Relaxed structures from a DFT study of interstitial C in SiO2 (P3221)

They can include metastable forms and reference structures, such as a clean host or a free molecule. Learned potentials proposed many of the starting structures, and made any amorphous part.

A periodic cell (CO96Si48), relaxed in r2SCAN:
145
Lattice="-12.2978 4.2601 0 -2.4596 -12.7802 0 7.3787 4.2601 10.8319" pbc="T T T"
Si -13.413 -6.47 0.04
Si -8.48 -6.28 0.014
Si -3.603 -6.206 0.009
Si -6.059 -1.995 0.016
Si -10.921 -1.898 0.012
Si -8.521 2.218 0.004
O -4.569 -10.309 0.614
O -11.923 -6.294 0.617
O -7.012 -6.027 0.628
O -2.134 -5.967 0.623
O -4.591 -1.764 0.642
O -9.459 -1.631 0.648
O -11.983 2.493 0.603
O -7.054 2.455 0.629
O -2.145 -11.132 1.215
O -9.431 -6.814 1.209
O -4.563 -6.713 1.208
O -7.047 -2.487 1.197
O -2.138 -2.498 1.175
O -11.895 -2.281 1.244
O -9.531 1.749 1.177
O -4.578 1.757 1.172
Si -3.605 -10.799 1.819
Si -10.907 -6.624 1.822
Si -6.036 -6.501 1.827
Si -1.115 -6.453 1.785
Si -3.601 -2.264 1.818
Si -8.512 -2.211 1.82
Si -11 2.009 1.791
Si -6.045 1.993 1.802
O -1.602 -7.871 2.399
O -9.09 -3.595 2.416
O -11.389 -7.986 2.532
O -6.55 -7.89 2.466
O -4.138 -3.638 2.467
O 0.751 -3.61 2.459
O -6.562 0.619 2.468
O -1.709 0.636 2.49
O -3.498 -9.627 2.92
O -10.919 -5.422 2.899
O 1.35 -1.103 2.927
O -5.985 3.132 2.944
O -6.019 -5.376 2.989
O -1.153 -5.356 2.98
O -3.543 -1.154 2.992
O -8.437 -1.128 3.016
Si -7.516 -8.51 3.606
Si -2.558 -8.477 3.554
Si -10.021 -4.257 3.559
Si -5.077 -4.237 3.639
Si -0.185 -4.237 3.618
Si -7.505 0.028 3.639
Si -2.633 0 3.649
Si -10.005 4.267 3.614
O -8.469 -7.367 4.227
O -3.499 -7.322 4.168
O -11.015 -3.156 4.195
O 1.372 1.208 4.17
O -6.001 -3.088 4.295
O -1.103 -3.097 4.293
O -3.59 1.132 4.282
O -8.438 1.188 4.262
O -9.082 -4.865 4.73
O -1.663 -9.091 4.753
O -4.149 -4.863 4.805
O 0.76 -4.891 4.755
O -6.572 -0.578 4.81
O -1.686 -0.597 4.814
O -4.144 3.645 4.785
O -9.186 3.648 4.853
Si -3.611 -6.268 5.385
Si 1.264 -6.296 5.359
Si -8.547 -6.24 5.382
Si -8.55 2.295 5.435
Si -3.649 2.257 5.441
Si 1.303 2.289 5.372
Si -6.067 -1.964 5.456
Si -1.152 -1.978 5.457
O -9.54 -1.853 5.936
O -7.084 -5.993 6.017
O 2.758 2.504 6.03
O -7.089 2.653 6.021
O -2.177 -6.026 6.08
O 0.322 -1.751 6.072
O -4.61 -1.73 6.105
O -2.192 2.471 6.092
O -4.64 -6.857 6.485
O 0.295 1.76 6.518
O 0.295 -6.774 6.56
O -2.144 -2.463 6.638
O 2.789 -2.521 6.615
O -7.081 -2.438 6.627
O -4.673 1.767 6.59
O -7.082 6.038 6.555
Si -6.083 -6.576 7.146
Si -1.155 -6.534 7.224
Si -8.591 -2.267 7.17
Si 1.32 -2.261 7.238
Si -1.143 1.97 7.215
Si 3.755 2.004 7.199
Si -6.141 2.053 7.188
Si -3.608 -2.226 7.273
O -6.819 0.676 7.683
O -9.061 -3.652 7.846
O 3.231 0.624 7.85
O -4.212 4.84 7.768
O -1.669 -7.919 7.866
O 0.792 -3.65 7.86
O -4.135 -3.618 7.894
O -1.619 0.572 7.867
O -5.937 -5.497 8.333
O 3.613 -5.354 8.287
O -1.066 -5.422 8.392
O -3.55 -1.102 8.438
O 1.385 -1.147 8.407
O -6.044 3.092 8.42
O -1.052 3.077 8.388
O 3.817 3.117 8.369
Si -7.726 0.062 8.874
Si 2.3 -8.527 9.013
Si -5.053 -4.339 9.006
Si -0.131 -4.274 9.029
Si 2.308 0.019 9.032
Si -0.137 4.235 9.032
Si -5.089 4.258 8.998
Si -2.559 0.016 9.064
O -6.021 5.406 9.644
O 1.369 -7.379 9.654
O -6.082 -3.289 9.674
O -1.064 -3.128 9.671
O 3.737 -3.058 9.657
O -3.394 1.23 9.701
O 1.361 1.159 9.668
O -1.096 5.362 9.669
C -6.459 -0.555 10.108
O -4.09 3.704 10.137
O -4.106 -4.921 10.176
O 0.81 -4.879 10.197
O -1.651 -0.639 10.228
O 3.249 -0.558 10.212
O 5.689 3.638 10.183
O 0.804 3.652 10.209
O -5.724 0.379 10.423
Si 1.331 -6.268 10.826
Si 6.222 2.255 10.818

A periodic cell (CO96Si48, charge -1, net moment 1 μB), relaxed in r2SCAN:
145
Lattice="-12.2978 4.2601 0 -2.4596 -12.7802 0 7.3787 4.2601 10.8319" pbc="T T T"
Si -6.05 -10.516 0.032
Si -8.523 -6.275 0.036
Si -1.153 -1.986 0
Si -10.902 -1.908 0.006
Si -8.569 2.268 0.028
Si -13.454 -6.285 0.107
O -13.301 -3.579 0.109
O -4.597 -1.769 0.581
O -9.394 -1.678 0.564
O -11.994 2.524 0.639
O -4.59 -10.32 0.684
O -11.939 -6.188 0.676
O -7.064 -5.996 0.655
O -2.248 -5.808 0.684
O -7.1 2.511 0.656
O -4.622 -6.76 1.131
O -9.469 -6.823 1.225
O -7.02 -2.5 1.197
O -2.156 -2.475 1.169
O -9.558 1.742 1.193
O -4.621 1.771 1.176
O -2.13 -11.135 1.281
O -11.799 -2.211 1.295
Si -1.129 -6.69 1.544
Si -6.056 -6.518 1.807
Si -3.63 -2.264 1.782
Si -8.502 -2.231 1.788
Si -11.031 1.985 1.823
Si -6.083 2.011 1.808
Si -3.597 -10.816 1.868
Si -10.938 -6.599 1.854
O -6.588 -7.906 2.439
O -9.084 -3.608 2.397
O -4.176 -3.631 2.432
O 0.702 -3.641 2.436
O -6.599 0.624 2.444
O -11.442 -7.971 2.533
O -1.678 -7.94 2.467
O -1.701 0.589 2.494
O -1.126 -5.55 2.872
O -3.555 -9.687 3.024
O -10.888 -5.437 2.975
O -5.996 -5.418 2.992
O -8.452 -1.141 2.984
O -3.604 -1.147 2.951
O 1.348 -1.146 2.98
O -6.004 3.122 2.979
Si -0.25 -4.398 3.522
Si -7.504 -8.528 3.614
Si -2.61 -8.509 3.621
Si -9.97 -4.26 3.584
Si -5.07 -4.256 3.621
Si -2.636 -0.054 3.636
Si -7.52 0.01 3.62
Si -10.017 4.249 3.637
O -1.175 -3.256 4.245
O 1.358 1.169 4.235
O -8.429 -7.392 4.282
O -3.569 -7.383 4.277
O -10.915 -3.17 4.283
O -6.013 -3.127 4.291
O -3.554 1.085 4.311
O -8.443 1.163 4.268
O -8.986 -4.866 4.716
O 0.74 -4.929 4.71
O -1.694 -9.117 4.816
O -4.114 -4.859 4.777
O -1.705 -0.732 4.766
O -6.566 -0.605 4.767
O -9.142 3.64 4.846
O -4.089 3.617 4.751
Si 1.294 -6.267 5.396
Si -8.498 -6.234 5.405
Si -3.597 -6.245 5.418
Si -1.182 -2.127 5.394
Si -6.071 -1.986 5.437
Si -3.602 2.241 5.436
Si -8.535 2.275 5.438
Si 1.307 2.276 5.415
O -7.043 -5.965 6.041
O 0.293 -1.876 6.011
O -9.547 -1.724 6.041
O 2.779 2.506 6.033
O -7.071 2.604 6.03
O -2.141 -6.011 6.072
O -4.607 -1.762 6.074
O -2.145 2.461 6.087
O 0.318 -6.761 6.592
O -4.595 -6.714 6.604
O -2.165 -2.558 6.61
O 2.782 -2.52 6.605
O -7.088 -2.431 6.609
O -4.631 1.791 6.594
O 0.331 1.755 6.595
O -7.053 6.076 6.575
Si -6.065 -6.482 7.219
Si -1.138 -6.512 7.234
Si 1.307 -2.266 7.209
Si -8.558 -2.187 7.235
Si -1.124 1.991 7.249
Si 3.777 2.032 7.21
Si -6.1 2.053 7.205
Si -3.614 -2.252 7.253
O -6.714 0.679 7.757
O -4.165 4.908 7.808
O -1.668 -7.885 7.892
O 3.238 -7.845 7.869
O -4.173 -3.602 7.933
O 0.817 -3.63 7.911
O -1.609 0.607 7.914
O 3.253 0.658 7.872
O 1.339 -1.076 8.307
O -6.028 -5.387 8.405
O -1.056 -5.398 8.404
O 3.764 -5.327 8.398
O -3.527 -1.099 8.381
O -6.007 3.144 8.392
O -1.071 3.136 8.388
O 3.83 3.162 8.363
Si 2.312 -8.489 9.024
Si -7.617 0.135 9.006
Si 2.251 0.064 8.998
Si -5.052 4.286 9.01
Si -0.16 4.288 9.048
Si -0.123 -4.258 9.059
Si -5.125 -4.231 9.079
Si -2.586 0.02 9.063
O 3.755 -2.897 9.551
O 1.296 1.229 9.591
O 1.371 -7.361 9.687
O -6.09 -3.113 9.718
O -1.074 -3.123 9.694
O -3.466 1.204 9.692
O -5.994 5.419 9.666
O -1.11 5.434 9.67
O -4.043 3.706 10.121
O -4.19 -4.866 10.24
O 0.811 -4.866 10.23
O -1.702 -0.642 10.243
O 3.102 -0.5 10.243
O 0.76 3.693 10.239
O 5.701 3.653 10.179
C -6.556 -0.365 10.389
Si 3.732 -1.878 10.817
Si 1.297 2.286 10.819

A periodic cell (CO96Si48, charge -2), relaxed in r2SCAN:
145
Lattice="-12.2978 4.2601 0 -2.4596 -12.7802 0 7.3787 4.2601 10.8319" pbc="T T T"
Si -6.05 -10.531 0.036
Si -8.538 -6.276 0.043
Si -10.906 -1.907 0.011
Si -8.583 2.281 0.021
Si -13.497 -6.201 0.076
O -13.135 -3.533 0.165
O -9.373 -1.673 0.533
O -11.954 -6.194 0.642
O -4.596 -1.758 0.58
O -11.994 2.517 0.633
O -4.605 -10.365 0.699
O -7.08 -5.992 0.661
O -2.266 -5.839 0.686
O -7.113 2.528 0.651
O -4.644 -6.801 1.082
O -9.487 -6.807 1.233
O -7.014 -2.493 1.204
O -2.156 -2.474 1.157
O -9.56 1.749 1.193
O -4.643 1.756 1.163
O -2.103 -11.207 1.263
O -11.74 -2.129 1.355
Si -1.092 -6.734 1.493
Si -3.547 -10.821 1.845
Si -10.974 -6.575 1.83
Si -6.051 -6.531 1.787
Si -3.625 -2.254 1.778
Si -8.508 -2.226 1.773
Si -11.033 1.992 1.824
Si -6.098 2.011 1.798
O -6.598 -7.908 2.433
O -9.085 -3.605 2.384
O -4.176 -3.612 2.438
O -6.624 0.625 2.427
O -11.445 -7.947 2.538
O -1.611 -7.926 2.523
O 0.709 -3.625 2.453
O -1.668 0.598 2.517
O -1.143 -5.531 2.848
O -3.59 -1.13 2.938
O -3.518 -9.686 3.002
O -10.914 -5.41 2.957
O -5.971 -5.429 2.974
O -8.468 -1.141 2.976
O 1.347 -1.133 2.975
O -6.004 3.112 2.977
Si -0.261 -4.405 3.51
Si -7.503 -8.537 3.61
Si -2.587 -8.508 3.615
Si -9.975 -4.255 3.57
Si -5.065 -4.26 3.617
Si -7.532 0.007 3.611
Si -2.62 -0.043 3.634
Si -10.019 4.261 3.631
O -1.175 -3.252 4.245
O 1.352 1.168 4.246
O -8.432 -7.41 4.286
O -3.571 -7.396 4.276
O -10.879 -3.157 4.306
O -6.021 -3.147 4.297
O -3.554 1.085 4.309
O -8.447 1.159 4.266
O -8.986 -4.885 4.686
O 0.729 -4.928 4.711
O -6.564 -0.617 4.74
O -4.083 3.613 4.744
O -1.707 -9.119 4.844
O -4.108 -4.864 4.769
O -1.718 -0.735 4.781
O -9.137 3.642 4.832
Si -3.596 -6.254 5.409
Si -8.501 -6.241 5.396
Si 1.303 -6.249 5.41
Si -1.193 -2.134 5.4
Si -6.083 -1.992 5.433
Si -3.608 2.236 5.438
Si -8.54 2.275 5.435
Si 1.302 2.274 5.424
O -7.046 -5.966 6.032
O 0.273 -1.873 6.032
O 2.777 2.495 6.041
O -7.078 2.601 6.029
O -2.145 -6.017 6.075
O -4.617 -1.766 6.065
O -9.558 -1.678 6.085
O -2.151 2.454 6.093
O 0.316 -6.762 6.593
O -4.6 -6.709 6.598
O -2.184 -2.576 6.606
O 2.761 -2.516 6.585
O -7.107 -2.423 6.599
O 0.332 1.748 6.606
O -4.643 1.79 6.587
O -7.054 6.076 6.57
Si -6.068 -6.474 7.217
Si -1.138 -6.512 7.234
Si 1.303 -2.261 7.218
Si -6.116 2.033 7.214
Si 3.78 2.025 7.216
Si -3.629 -2.251 7.253
Si -8.553 -2.149 7.272
Si -1.125 1.986 7.252
O -6.724 0.669 7.76
O -4.163 4.915 7.803
O -1.667 -7.883 7.899
O 3.231 -7.829 7.864
O -4.193 -3.593 7.94
O 0.814 -3.623 7.926
O -1.594 0.597 7.911
O 3.264 0.655 7.89
O 1.341 -1.067 8.311
O -6.04 -5.377 8.398
O -1.055 -5.396 8.403
O -3.521 -1.089 8.363
O -1.071 3.14 8.384
O -6.008 3.152 8.375
O 3.836 3.163 8.359
O 3.793 -5.327 8.455
Si 2.315 -8.482 9.018
Si 2.258 0.06 9.017
Si -5.052 4.282 9.002
Si -0.123 -4.261 9.07
Si -5.162 -4.203 9.09
Si -2.587 0.024 9.059
Si -7.57 0.139 9.096
Si -0.164 4.29 9.051
O 3.755 -2.822 9.45
O 1.3 1.237 9.59
O 1.357 -7.37 9.682
O -6.132 -3.102 9.714
O -1.081 -3.136 9.711
O -3.429 1.233 9.672
O -5.993 5.422 9.655
O -1.112 5.439 9.67
O -4.043 3.708 10.112
O -4.212 -4.861 10.233
O 0.808 -4.878 10.236
O -1.705 -0.647 10.235
O 0.755 3.696 10.242
O 5.701 3.652 10.171
O 3.084 -0.494 10.277
C -6.629 -0.314 10.498
Si 3.736 -1.906 10.787
Si 1.298 2.289 10.821
Si 6.228 2.274 10.822
